Relaxed surfaces of Co3B (Cmcm)

Miller indices refer to the conventional cell with roughly a = 2.8 Å, b = 8.2 Å, c = 6.5 Å. A slab's termination, or an adsorbate's site, needn't be the most stable one. Unless it was free, the lattice is the bulk crystal's, which may come from another functional.

A (010) slab (6 B and 18 Co atoms, net moment 26.6 μB), relaxed in r2SCAN:
24
Lattice="2.6871 0 0 0 6.6198 0 0 0 25.2452" pbc="T T F"
Co 0 1.655 7.08
Co 1.344 3.674 7.559
Co 1.344 6.256 7.559
B 0 4.965 8.352
B 1.344 1.655 8.567
Co 0 0.387 9.435
Co 0 2.923 9.435
Co 1.344 4.965 9.953
Co 1.344 1.655 11.145
Co 0 3.713 11.686
Co 0 6.217 11.686
B 1.344 4.965 12.55
B 0 1.655 12.695
Co 1.344 0.403 13.559
Co 1.344 2.907 13.559
Co 0 4.965 14.1
Co 0 1.655 15.292
Co 1.344 3.697 15.81
Co 1.344 6.233 15.81
B 0 4.965 16.678
B 1.344 1.655 16.893
Co 0 0.364 17.687
Co 0 2.946 17.687
Co 1.344 4.965 18.165

A (130) slab (12 B and 36 Co atoms, net moment 55 μB), relaxed in r2SCAN:
48
Lattice="5.7734 0 0 0 6.6198 0 0 0 24.7119" pbc="T T F"
B 4.493 1.655 7.031
Co 2.885 0.39 7.382
Co 0.752 1.655 7.367
Co 2.885 2.92 7.382
Co 5.137 3.674 7.69
Co 5.137 6.256 7.69
B 3.555 4.965 7.781
Co 1.499 4.965 8.037
B 2.479 1.655 8.87
Co 4.567 1.655 9.092
Co 0.954 0.362 9.333
Co 0.954 2.948 9.333
Co 3.261 3.719 9.582
Co 3.261 6.211 9.582
Co 5.411 4.965 9.862
B 1.714 4.965 10.036
B 0.635 1.655 10.9
Co 2.689 1.655 10.942
Co 4.838 0.393 11.218
Co 4.838 2.917 11.218
Co 1.354 3.706 11.59
Co 1.354 6.223 11.59
Co 3.51 4.965 11.773
B 5.564 4.965 11.923
B 4.544 1.655 12.788
Co 0.824 1.655 12.939
Co 2.981 0.396 13.122
Co 2.981 2.913 13.122
Co 5.27 3.703 13.494
Co 5.27 6.227 13.494
Co 1.645 4.965 13.77
B 3.7 4.965 13.812
B 2.62 1.655 14.676
Co 4.697 1.655 14.85
Co 1.073 0.409 15.13
Co 1.073 2.901 15.13
Co 3.381 3.672 15.379
Co 3.381 6.258 15.379
Co 5.541 4.965 15.62
B 1.856 4.965 15.841
Co 2.835 1.655 16.675
B 0.779 1.655 16.931
Co 4.971 0.364 17.022
Co 4.971 2.946 17.022
Co 1.45 3.7 17.33
Co 3.583 4.965 17.345
Co 1.45 6.23 17.33
B 5.615 4.965 17.68

A (112) slab (12 B and 36 Co atoms, net moment 53.9 μB), relaxed in r2SCAN:
48
Lattice="4.3465 0 0 1.6612 8.3632 0 0 0 25.1713" pbc="T T F"
B 1.228 2.036 7.142
Co 2.432 3.621 7.143
Co 1.54 0.072 7.524
Co 3.364 5.905 7.523
Co 3.615 1.454 7.653
B 1.327 5.357 7.694
Co 5.402 7.342 7.654
Co 4.588 3.718 8.032
B 0.375 0.476 9.068
Co 1.665 2.044 9.101
Co 2.566 4.38 9.386
Co 4.635 5.787 9.525
Co 2.45 6.858 9.514
Co 4.507 8.296 9.671
B 5.008 3.852 10.01
Co 3.793 2.238 10.088
Co 0.784 0.466 11.061
B 5.55 7.221 11.1
Co 1.727 2.775 11.464
Co 1.607 5.266 11.515
Co 3.767 4.218 11.597
Co 3.659 6.714 11.701
Co 2.934 0.663 12.093
B 4.159 2.282 12.079
B 4.728 5.629 13.092
Co 1.606 7.248 13.078
Co 0.881 1.197 13.47
Co 0.773 3.693 13.574
Co 2.933 2.645 13.657
Co 2.813 5.136 13.708
B 3.337 0.69 14.071
Co 3.756 7.445 14.11
Co 5.093 5.673 15.083
B 3.879 4.059 15.161
Co 1.694 7.979 15.501
Co 4.251 2.124 15.647
Co 2.09 1.053 15.658
Co 1.974 3.531 15.786
Co 2.875 5.867 16.071
B 4.165 7.435 16.103
Co 4.298 4.193 17.139
Co 3.484 0.569 17.517
B 3.213 2.554 17.478
Co 5.271 6.457 17.518
Co 1.175 2.006 17.648
Co 3 7.839 17.647
Co 2.108 4.29 18.029
B 3.312 5.875 18.03

A (011) slab (8 B and 24 Co atoms, net moment 35.6 μB), relaxed in r2SCAN:
32
Lattice="2.6871 0 0 0 10.591 0 0 0 24.4538" pbc="T T F"
B 0 3.713 7.295
Co 1.344 2.311 7.521
Co 1.344 4.988 7.997
Co 0 7.078 8.126
Co 1.344 9.027 8.629
Co 0 0.537 8.684
Co 0 3.245 9.322
B 1.344 6.924 9.617
B 1.344 1.761 9.668
Co 0 5.478 10.059
Co 0 8.207 10.521
Co 1.344 10.31 10.62
Co 0 1.679 11.208
Co 1.344 3.815 11.352
Co 1.344 6.482 11.836
B 0 10.175 12.143
B 0 5.048 12.311
Co 1.344 8.741 12.618
Co 1.344 0.816 13.102
Co 0 2.952 13.246
Co 1.344 4.912 13.834
Co 0 7.015 13.933
Co 0 9.744 14.395
B 1.344 2.871 14.786
B 1.344 8.298 14.836
Co 0 1.386 15.132
Co 0 4.094 15.77
Co 1.344 6.195 15.824
Co 0 8.144 16.328
Co 1.344 10.235 16.456
Co 1.344 2.321 16.933
B 0 0.918 17.159

A (023) slab (12 B and 36 Co atoms, net moment 52.9 μB), relaxed in r2SCAN:
48
Lattice="2.6871 0 0 1.3435 14.0571 0 0 0 24.801" pbc="T T F"
B 2.687 4.645 7.264
Co 1.344 0.961 7.383
Co 2.687 8.138 7.486
Co 2.687 12.245 7.491
Co 1.343 3.313 7.656
Co 1.344 6.033 7.724
Co 1.343 10.153 7.661
B 1.343 13.687 7.997
B 1.344 8.216 8.98
Co 2.687 1.829 9.23
Co 2.687 4.528 9.335
Co 1.344 11.754 9.413
Co 2.687 9.659 9.633
Co 2.687 13.765 9.576
Co 2.687 6.869 9.658
B 1.343 3.198 10.005
B 2.687 11.926 10.964
Co 1.343 5.473 11.24
Co 1.344 8.189 11.217
Co 1.343 1.352 11.326
Co 2.687 3.369 11.528
Co 1.343 10.556 11.602
Co 1.344 13.319 11.648
B 2.687 6.87 11.955
B 2.687 1.481 12.846
Co 2.687 9.09 13.153
Co 2.687 11.852 13.199
Co 2.687 4.982 13.273
Co 1.344 7 13.475
Co 1.343 0.163 13.584
Co 1.344 2.878 13.561
B 1.344 10.483 13.837
B 1.344 5.154 14.796
Co 2.687 1.482 15.143
Co 1.344 8.643 15.225
Co 1.343 12.749 15.168
Co 2.687 10.654 15.388
Co 2.687 3.824 15.466
Co 2.687 6.522 15.571
B 1.343 0.135 15.821
B 2.687 8.721 16.804
Co 1.344 2.319 17.077
Co 1.344 5.038 17.145
Co 2.687 12.256 17.14
Co 2.687 0.213 17.315
Co 1.344 10.164 17.31
Co 1.344 7.391 17.418
B 2.687 3.707 17.537

A (131) slab (12 B and 36 Co atoms, net moment 54.4 μB), relaxed in r2SCAN:
48
Lattice="5.7734 0 0 1.8759 6.8937 0 0 0 24.545" pbc="T T F"
Co 5.112 2.168 7.146
B 3.557 3.488 7.593
B 4.539 6.737 7.593
Co 1.525 3.316 7.728
Co 5.171 4.656 7.712
Co 2.91 5.497 7.652
Co 6.552 6.667 7.905
Co 1.051 0.978 8.25
Co 3.259 1.66 8.603
Co 5.456 2.803 9.437
B 2.499 6.251 9.443
Co 6.74 4.904 9.506
B 1.768 2.709 9.602
Co 3.27 4.064 9.551
Co 4.574 6.194 9.602
Co 4.816 0.483 10.147
Co 1.337 1.084 10.704
Co 3.497 2.243 11.224
Co 4.861 4.375 11.288
B 5.566 2.222 11.405
Co 1.357 3.508 11.426
Co 2.686 5.643 11.412
B 6.413 5.711 11.351
Co 4.837 6.79 12.01
Co 5.271 0.554 12.535
Co 1.649 1.702 13.133
Co 2.978 3.836 13.119
B 4.542 5.123 13.14
B 3.694 1.634 13.194
Co 5.247 2.97 13.257
Co 6.611 5.101 13.321
Co 2.998 6.261 13.84
Co 5.292 6.861 14.398
Co 5.534 1.15 14.942
B 2.567 4.636 14.943
Co 3.368 2.441 15.039
Co 1.065 3.281 14.994
B 1.835 1.093 15.102
Co 4.651 4.542 15.108
Co 6.849 5.685 15.942
Co 3.284 6.366 16.295
Co 3.556 0.678 16.64
Co 4.937 2.689 16.833
Co 2.81 4.028 16.817
Co 1.424 1.847 16.893
B 5.569 0.608 16.952
B 6.551 3.856 16.952
Co 4.996 5.177 17.399

A (041) slab (12 B and 36 Co atoms, net moment 53.8 μB), relaxed in r2SCAN:
48
Lattice="2.6871 0 0 1.3435 13.8699 0 0 0 25.4428" pbc="T T F"
Co 1.344 13.708 7.088
B 2.687 2.295 7.653
Co 1.344 11.384 7.731
Co 1.344 3.728 7.766
Co 2.687 5.818 7.857
Co 2.687 9.29 7.878
B 2.687 12.842 8.293
Co 1.344 1.225 8.514
Co 1.344 7.533 8.926
B 1.344 9.741 9.316
Co 1.344 5.137 9.724
Co 2.687 3.002 9.786
Co 2.687 11.197 9.797
Co 1.344 13.326 9.754
B 2.687 6.614 10.192
Co 2.687 8.827 10.562
Co 1.344 1.207 10.921
B 1.344 3.459 11.281
Co 1.344 7.029 11.679
Co 2.687 12.64 11.724
Co 2.687 4.916 11.759
Co 1.343 10.533 11.819
B 2.687 0.261 12.113
Co 2.687 2.516 12.485
Co 2.687 8.731 12.958
B 2.687 10.986 13.33
Co 1.344 0.714 13.624
Co 2.687 6.331 13.684
Co 1.344 12.476 13.719
Co 1.343 4.218 13.763
B 1.343 7.788 14.162
Co 1.343 10.04 14.522
Co 2.687 2.42 14.881
B 2.687 4.632 15.251
Co 2.687 0.05 15.646
Co 1.343 6.109 15.718
Co 2.687 8.244 15.657
Co 2.687 11.791 15.688
B 1.343 1.506 16.127
Co 1.343 3.713 16.517
Co 1.343 10.022 16.929
B 1.343 12.274 17.15
Co 2.687 1.956 17.565
Co 2.687 5.428 17.586
Co 1.343 7.519 17.677
Co 2.687 13.733 17.711
B 2.687 8.951 17.79
Co 2.687 11.409 18.355
